Relaxed surfaces of Ti19N21 (Cm)

Miller indices refer to the conventional cell with roughly a = 15.2 Å, b = 12.7 Å, c = 9.4 Å, beta = 119.7°. A slab's termination, or an adsorbate's site, needn't be the most stable one. Unless it was free, the lattice is the bulk crystal's, which may come from another functional.

A (010) slab (84 N and 76 Ti atoms), relaxed in r2SCAN with the first 53 atoms held:
160
Lattice="9.4505 0 0 -1.8904 13.2126 0 0 0 25.3812" pbc="T T F"
Ti 6.671 0.861 11.715
N 1.872 0.964 11.715
Ti 3.829 1.894 11.715
N 8.49 1.881 11.715
N 5.688 2.723 11.715
Ti 0.91 2.862 11.715
N 2.774 3.642 11.715
Ti 7.412 3.787 11.715
N -0.108 4.659 11.715
N 6.673 5.693 11.715
Ti -0.835 6.598 11.715
N 3.863 6.777 11.715
Ti 5.528 7.407 11.715
N 0.94 7.601 11.715
Ti 2.899 8.263 11.715
N 7.608 8.512 11.715
N 4.731 9.426 11.715
Ti 0.035 9.511 11.715
N 1.893 10.405 11.715
Ti 6.63 10.409 11.715
N -0.953 11.331 11.715
Ti 3.708 11.317 11.715
N 5.665 12.222 11.715
Ti 0.895 12.306 11.715
Ti -1.868 13.192 11.715
N 2.827 13.201 11.715
Ti 2.924 3.992 13.666
N 0 0.014 13.785
N 6.615 0.911 13.846
Ti 8.5 1.809 13.849
N 3.766 1.913 13.82
N 0.945 2.836 13.821
Ti 5.671 2.825 13.782
N 7.533 3.775 13.817
Ti -0.024 4.707 13.766
Ti 6.472 5.652 13.762
N -0.932 6.61 13.81
Ti 1.068 7.451 13.77
N 5.759 7.601 13.821
Ti 7.625 8.531 13.813
N 2.803 8.564 13.825
N 0.022 9.427 13.821
Ti 4.69 9.368 13.824
Ti 1.832 10.411 13.823
N 3.776 11.297 13.822
Ti -0.97 11.386 13.812
N 0.938 12.301 13.846
Ti 5.712 12.261 13.828
Ti 2.858 13.197 13.84
Ti 1.859 0.936 13.877
N 4.769 4.635 13.898
N 1.784 5.603 13.901
N 6.619 10.372 13.858
N 3.785 6.608 7.288
N 4.712 0.001 7.466
N 2.013 1.028 7.517
N 8.448 2.017 7.516
N 5.685 2.841 7.453
N 2.847 3.785 7.514
N -0.01 4.715 7.459
N 6.609 5.683 7.486
N 0.954 7.517 7.481
N 7.556 8.482 7.484
N 4.713 9.424 7.499
N 1.878 10.348 7.468
N -0.883 11.198 7.495
N 5.535 12.195 7.507
Ti 6.713 0.886 7.595
Ti 3.819 1.948 7.642
Ti 0.904 2.797 7.628
Ti 7.506 3.803 7.624
Ti 4.696 4.791 7.576
Ti 1.926 5.661 7.575
Ti -0.934 6.601 7.636
Ti 2.873 8.389 7.65
Ti 0.051 9.416 7.62
Ti 6.639 10.422 7.61
Ti 3.723 11.278 7.625
Ti 0.833 12.344 7.591
Ti 5.628 7.523 7.65
N 4.757 4.66 9.464
N 1.809 5.614 9.457
N 9.445 0.009 9.648
Ti 1.821 0.929 9.576
N 6.614 0.921 9.575
Ti 8.505 1.827 9.585
N 3.766 1.937 9.604
N 0.961 2.85 9.593
N 7.537 3.785 9.606
N -0.937 6.601 9.611
N 5.741 7.581 9.601
N 2.812 8.534 9.596
Ti 7.628 8.507 9.648
N 0.023 9.425 9.603
Ti 4.709 9.363 9.632
Ti 1.841 10.408 9.619
N 6.615 10.37 9.577
N 3.775 11.302 9.599
Ti -0.967 11.376 9.576
N 0.928 12.304 9.577
Ti 5.728 12.289 9.577
Ti 2.839 13.206 9.599
Ti 5.685 2.84 9.658
Ti -0.023 4.713 9.672
Ti 6.532 5.671 9.67
Ti 1.017 7.48 9.665
Ti 2.906 3.964 9.779
N -0.915 11.258 15.841
N 5.58 12.215 15.841
N 4.755 0.01 15.946
Ti 3.841 1.933 15.909
Ti 0.911 2.758 15.911
N 5.693 2.831 15.942
N 2.845 3.778 15.905
Ti 7.504 3.81 15.912
N -0.001 4.694 15.942
Ti 4.724 4.782 15.925
Ti 1.951 5.674 15.912
N 6.611 5.697 15.906
Ti -0.935 6.585 15.893
N 0.946 7.518 15.906
Ti 5.641 7.531 15.881
Ti 2.816 8.437 15.89
N 7.555 8.515 15.948
Ti 0 9.433 15.932
N 4.717 9.443 15.942
N 1.847 10.39 15.945
Ti 3.76 11.312 15.942
Ti 6.769 0.845 15.972
N 1.944 0.976 15.971
N 8.501 1.914 15.97
Ti 0.781 12.27 15.968
N 3.787 6.62 16.05
Ti 6.7 10.606 16.096
Ti 5.697 2.848 17.93
Ti 2.847 3.79 17.912
Ti -0.02 4.685 17.913
Ti 6.614 5.692 17.918
Ti 0.968 7.501 17.912
Ti 7.598 8.552 17.921
Ti 4.683 9.511 17.919
Ti 1.73 10.462 17.925
Ti 2.953 13.18 17.907
Ti 1.872 0.893 17.993
N 6.575 1.086 17.999
Ti 8.547 1.804 17.997
N 1.004 2.947 17.983
Ti 3.803 6.621 18.016
N 0.044 9.265 18.014
N 6.512 10.129 17.968
N 3.608 11.23 18.014
N 1.083 12.346 18.003
N 3.823 1.929 18.052
N 7.576 3.809 18.081
N 4.726 4.743 18.105
N 1.901 5.644 18.088
N 8.508 6.577 18.062
N 5.65 7.513 18.069
N 2.818 8.444 18.064
N 0.209 0.53 18.629

A (010) slab (84 N and 76 Ti atoms), relaxed in r2SCAN:
160
Lattice="9.4505 0 0 -1.8904 13.2126 0 0 0 25.3878" pbc="T T F"
N 5.48 12.19 7.237
N 3.774 6.634 7.324
N -0.869 11.182 7.254
N 4.75 0.013 7.445
N 5.7 2.843 7.397
N 2.846 3.753 7.391
N 0.005 4.688 7.376
N 6.62 5.706 7.366
N 0.912 7.526 7.352
N 7.515 8.543 7.44
N 1.852 10.38 7.42
N 2.043 1 7.469
N 8.462 2.001 7.463
Ti 0.938 2.683 7.55
Ti 7.571 3.764 7.541
Ti 4.729 4.765 7.506
Ti 1.853 5.634 7.51
Ti 8.502 6.605 7.54
Ti 5.684 7.661 7.532
Ti 2.786 8.466 7.54
N 4.7 9.456 7.457
Ti 6.775 0.789 7.556
Ti 3.856 1.835 7.567
Ti -0.038 9.426 7.562
Ti 3.75 11.315 7.577
Ti 0.748 12.217 7.573
Ti 6.72 10.699 7.671
N 0.073 0.136 9.545
N 6.632 0.958 9.518
N 3.842 1.887 9.526
N 0.953 2.793 9.512
Ti 5.707 2.909 9.523
Ti 2.878 3.789 9.529
N 7.57 3.792 9.523
Ti -0.048 4.716 9.52
N 4.722 4.732 9.503
N 1.884 5.611 9.497
Ti 6.563 5.689 9.533
Ti 3.788 6.573 9.467
N 8.492 6.602 9.523
Ti 0.984 7.477 9.538
N 5.658 7.595 9.509
N 2.82 8.488 9.519
N 0.003 9.35 9.533
N 6.568 10.314 9.544
N 3.678 11.278 9.539
N 0.97 12.278 9.53
Ti 1.737 0.773 9.575
Ti 8.566 1.633 9.565
Ti 7.6 8.527 9.566
Ti 4.699 9.5 9.567
Ti 1.74 10.39 9.559
Ti 2.947 13.203 9.563
Ti 6.716 10.618 11.544
Ti 6.73 0.842 11.593
Ti 3.85 1.916 11.644
Ti 0.912 2.766 11.641
N 5.697 2.817 11.636
Ti 7.509 3.8 11.619
N -0.004 4.688 11.639
Ti 4.709 4.782 11.597
Ti 1.93 5.666 11.61
Ti -0.923 6.59 11.632
N 3.784 6.622 11.571
Ti 0.008 9.427 11.596
Ti 3.76 11.312 11.59
Ti 0.812 12.248 11.596
N 4.733 0 11.658
N 1.986 0.992 11.662
N 8.476 1.958 11.66
N 2.84 3.769 11.666
N 6.612 5.695 11.653
N 0.941 7.52 11.66
Ti 5.625 7.548 11.684
Ti 2.825 8.418 11.66
N 7.544 8.528 11.658
N 4.728 9.445 11.661
N 1.869 10.38 11.66
N -0.899 11.245 11.75
N 5.565 12.213 11.753
N 4.771 4.639 13.637
N 1.785 5.607 13.635
Ti 1.845 0.942 13.704
N 6.611 0.913 13.728
Ti 8.496 1.812 13.728
N 3.764 1.922 13.73
N 0.948 2.839 13.727
N 7.54 3.774 13.728
N -0.937 6.607 13.73
N 5.767 7.599 13.726
Ti 7.63 8.522 13.744
N 2.805 8.565 13.728
Ti 4.692 9.372 13.747
N 6.62 10.375 13.722
N 3.776 11.294 13.749
N 0.941 12.301 13.734
N 0.004 0.015 13.817
Ti 5.678 2.821 13.792
Ti 2.936 4.012 13.844
Ti -0.02 4.705 13.798
Ti 6.482 5.641 13.792
Ti 1.059 7.448 13.794
N 0.026 9.423 13.752
Ti 1.839 10.406 13.768
Ti -0.962 11.388 13.791
Ti 5.71 12.273 13.777
Ti 2.857 13.197 13.756
Ti 3.82 1.921 15.822
Ti 0.919 2.894 15.821
N 2.788 3.708 15.844
Ti 7.41 3.783 15.829
N -0.102 4.672 15.848
Ti -0.834 6.596 15.825
N 3.853 6.742 15.842
Ti 5.517 7.379 15.813
Ti 2.895 8.239 15.823
Ti 6.655 0.871 15.85
N 1.878 0.988 15.879
N 8.49 1.882 15.869
N 5.674 2.744 15.855
N 6.641 5.671 15.857
N 0.962 7.565 15.87
N 7.622 8.493 15.861
N 4.733 9.4 15.876
Ti 0.037 9.515 15.865
N 1.899 10.399 15.865
Ti 6.658 10.395 15.859
N -0.948 11.339 15.885
Ti 3.732 11.322 15.867
N 5.664 12.218 15.891
Ti 0.892 12.295 15.855
Ti -1.883 13.179 15.921
N 2.821 13.208 15.864
Ti 2.94 4.093 17.716
Ti 8.457 1.86 17.848
Ti 5.632 2.819 17.826
Ti -0.03 4.709 17.811
Ti 6.418 5.611 17.815
Ti 1.104 7.396 17.832
Ti 7.636 8.442 17.821
Ti 4.718 9.289 17.838
Ti 1.9 10.37 17.847
Ti 2.832 13.211 17.848
Ti 1.904 1.055 17.855
N 3.735 1.937 17.948
N 0.92 2.85 17.931
N -0.92 6.619 17.943
N 5.823 7.607 17.919
N 2.792 8.608 17.925
Ti -0.941 11.371 17.882
Ti 5.633 12.241 17.877
N 6.582 0.92 18.036
N 7.523 3.773 17.968
N 0.029 9.45 17.991
N 6.626 10.36 17.997
N 3.785 11.295 18.012
N 0.949 12.312 18.022
N 9.444 0.028 18.064
N 4.801 4.576 18.134
N 1.7 5.584 18.151

A (20-1) slab (84 N and 76 Ti atoms), relaxed in r2SCAN with the first 56 atoms held:
160
Lattice="10.7558 0 0 -3.3383 10.2247 0 0 0 28.548" pbc="T T F"
N 9.465 0.936 11.823
N 1.202 4.284 11.954
Ti 2.477 6.006 11.986
N 3.718 7.753 11.954
Ti -0.009 2.417 12.166
Ti 5.117 9.483 12.166
N 1.72 1.453 12.35
N 6.57 8.139 12.35
N 4.099 4.829 12.435
Ti 2.858 3.12 12.495
Ti 5.339 6.54 12.495
Ti 3.156 0.249 13.01
N 4.512 1.897 12.96
Ti 5.703 3.666 12.97
N 7.014 5.347 12.96
Ti 8.16 7.147 13.01
N -1.23 8.695 13.01
N 7.365 2.46 13.436
Ti 6.223 0.735 13.49
Ti 8.65 4.081 13.49
N -0.861 5.826 13.503
N 1.612 9.235 13.503
Ti 0.421 7.498 13.568
N -0.45 3.024 13.984
Ti 0.87 4.581 14.027
N 2.059 6.309 14.003
Ti 3.333 7.976 14.027
N 4.404 9.714 13.984
N 2.502 3.431 14.527
Ti 3.684 5.13 14.521
N 4.933 6.782 14.527
N -3.277 10.18 14.692
Ti -1.856 9.149 14.928
Ti 4.068 2.216 14.974
N 5.371 3.907 15.014
Ti 6.574 5.67 14.974
N 2.957 0.461 15.052
N 7.897 7.271 15.052
Ti 7.109 2.646 15.438
N 5.804 0.996 15.521
N 8.272 4.398 15.521
Ti -1.212 6.078 15.518
Ti 1.263 9.49 15.518
N -0.01 7.81 15.56
Ti -0.803 3.112 15.939
Ti 4.21 10.023 15.939
Ti 1.683 6.582 16.041
N 8.67 1.513 16.118
N 0.407 4.875 16.07
N 2.909 8.325 16.07
Ti 10.326 0.312 16.366
Ti 2.034 3.657 16.538
Ti 4.573 7.156 16.538
N 3.314 5.399 16.566
N 0.804 2.019 16.668
N 5.748 8.834 16.668
Ti 8.973 1.293 7.417
N -0.768 2.941 7.392
N 1.824 6.48 7.426
N 4.383 10.041 7.392
N 10.454 0.219 7.794
Ti 0.943 2.098 7.933
N 2.208 3.589 7.924
Ti 3.236 5.455 7.882
N 4.691 7.011 7.924
Ti 5.716 8.677 7.933
N 2.528 0.777 8.314
N 7.464 7.58 8.314
N 5.022 4.16 8.353
Ti -2.05 9.29 8.385
Ti 3.766 2.507 8.504
Ti 6.204 5.866 8.504
N 5.383 1.291 8.873
N 7.861 4.707 8.873
N -0.449 8.128 8.852
Ti 6.592 3.021 9.003
Ti -1.682 6.429 9.011
Ti 1.217 6.92 9.049
Ti 0.784 9.828 9.011
Ti 7.005 0.071 9.149
Ti 9.524 3.544 9.149
N 8.307 1.776 9.302
N -0.049 5.237 9.435
N 2.423 8.646 9.435
N 2.862 5.727 9.845
Ti 9.973 0.568 9.914
N 0.433 2.3 9.863
Ti 1.569 4.069 9.877
Ti 4.037 7.47 9.877
N 5.366 9.1 9.863
N -2.464 9.59 10.277
Ti 2.063 1.06 10.417
N 3.304 2.805 10.408
Ti 4.565 4.491 10.408
N 5.777 6.213 10.408
Ti 7.05 7.935 10.417
N 6.204 3.302 10.926
Ti 4.968 1.589 10.993
Ti 7.449 5.008 10.993
N -2.085 6.725 10.954
Ti -0.864 8.43 11.009
N 0.378 10.119 10.954
N 6.652 0.384 11.437
N 9.117 3.783 11.437
Ti 7.855 2.104 11.474
Ti -0.438 5.512 11.492
N 0.798 7.224 11.485
Ti 2.042 8.93 11.492
Ti 2.418 0.828 17.078
N 3.712 2.505 17.1
Ti 4.976 4.193 17.104
N 6.188 5.918 17.1
Ti 7.381 7.669 17.078
N -2.114 9.336 17.101
Ti 5.405 1.365 17.55
N 6.612 3.006 17.478
Ti 7.797 4.663 17.55
Ti -0.425 8.111 17.503
N -1.687 6.418 17.57
N 0.793 9.837 17.57
N 7.016 0.118 18.097
Ti 8.183 1.867 18.147
N 9.483 3.518 18.097
Ti -0.039 5.2 18.073
N 1.226 6.914 18.078
Ti 2.462 8.647 18.073
Ti 0.369 2.304 18.648
N 1.652 4.008 18.649
Ti 2.923 5.682 18.621
N 4.12 7.41 18.649
Ti 5.342 9.158 18.648
N 9.897 0.623 18.673
N 4.499 4.539 19.035
N 2.074 1.126 19.195
N 6.99 7.904 19.195
Ti -2.438 9.572 19.247
Ti 3.503 2.799 19.443
Ti 5.844 6.026 19.443
Ti -1.986 6.699 19.505
Ti 0.433 10.034 19.505
N 4.92 1.484 19.618
N 7.534 5.087 19.618
N -0.84 8.412 19.65
Ti 6.616 0.462 20.037
Ti 9.032 3.792 20.037
Ti 0.789 7.23 19.981
N 7.89 2.079 20.171
N -0.437 5.527 20.172
N 2.027 8.925 20.172
Ti 9.455 0.943 20.587
Ti 1.293 4.401 20.554
N 2.359 6.092 20.602
Ti 3.636 7.629 20.554
N -0.102 2.643 20.726
N 4.873 9.501 20.726
Ti 1.413 1.531 21.059
N 2.631 3.03 21.14
N 5.354 6.783 21.14
Ti 6.4 8.406 21.059
N -3.061 10.024 21.225
